Relaxed surfaces of P4Th3 (I-43d)

Miller indices refer to the conventional cell with roughly a = 8.6 Å. A slab's termination, or an adsorbate's site, needn't be the most stable one. Unless it was free, the lattice is the bulk crystal's, which may come from another functional.

A (411) slab (48 P and 36 Th atoms), relaxed in r2SCAN with the first 34 atoms held:
84
Lattice="12.2675 0 0 -6.1338 13.0117 0 0 0 28.4608" pbc="T T F"
P 3.067 4.655 11.834
P 10.158 2.394 11.899
P 7.091 8.9 11.899
Th 4.6 10.482 12.026
Th -2.3 7.952 12.282
P 6.134 12.966 12.472
Th 0.767 2.891 12.793
P 3.067 1.04 12.857
P -0.957 5.286 12.921
P 2.11 11.792 12.921
Th 1.533 6.867 13.049
Th 8.434 4.337 13.304
P 0 9.351 13.495
Th -0.767 12.289 13.815
P 7.091 1.671 13.944
P 4.024 8.177 13.944
P -3.067 10.438 13.879
Th 4.6 3.253 14.071
Th 9.967 0.723 14.326
P 6.134 5.737 14.517
Th 6.9 8.674 14.838
P -3.067 6.823 14.901
P 2.11 4.563 14.966
P 5.176 11.069 14.966
Th -4.6 12.65 15.093
Th 2.3 10.12 15.349
P 0 2.123 15.539
P 9.201 3.209 15.923
Th -0.767 5.06 15.86
P 4.024 0.949 15.988
P 0.957 7.454 15.988
Th -1.533 9.036 16.115
Th 3.834 6.506 16.371
P 0 11.52 16.562
P 4.154 3.718 8.091
P 9.045 2.652 8.828
P 1.73 0.01 8.867
Th 6.735 4.352 8.864
P 5.367 6.862 8.916
P 6.608 11.232 9.105
Th 7.624 8.514 9.204
Th 2.557 5.785 9.326
Th 11.366 0.711 9.7
P 0.887 3.214 9.842
P -2.156 9.509 9.914
P 3.03 11.828 9.936
Th 3.592 2.031 10.138
Th -1.503 4.606 10.14
P 0.091 7.08 10.366
Th 0.771 10.044 10.712
P 8.318 6.028 10.756
P -0.855 12.563 10.846
P 3.101 8.225 10.889
Th 7.721 1.034 11.021
Th -3.717 11.585 11.26
P 6.052 3.51 11.422
Th 5.362 6.548 11.789
Th 6.946 1.427 16.865
P 5.191 3.843 17.027
Th 7.658 5.415 17.058
P -3.963 10.344 17.066
P 3.142 12.59 17.171
P 6.167 7.87 17.524
Th 2.249 2.939 17.559
Th 5.504 10.859 17.9
P 0.895 0.278 18.04
Th 10.785 1.887 17.965
P -2.14 6.709 18.008
P 2.992 9.085 18.225
Th -2.402 12.494 18.486
P -0.128 4.289 18.743
Th 0.725 7.124 18.754
P 8.303 3.037 19.016
Th 1.263 11.267 19.009
P 3.165 5.539 19.123
P -1.032 9.631 19.295
Th -3.814 8.627 19.359
P 6.213 0.647 19.54
Th 5.469 3.483 19.785
P 3.257 1.887 19.916
Th 4.827 7.658 19.991
Th 9.766 4.981 20.134
P 7.155 6.051 20.316
P 6.281 9.96 20.478
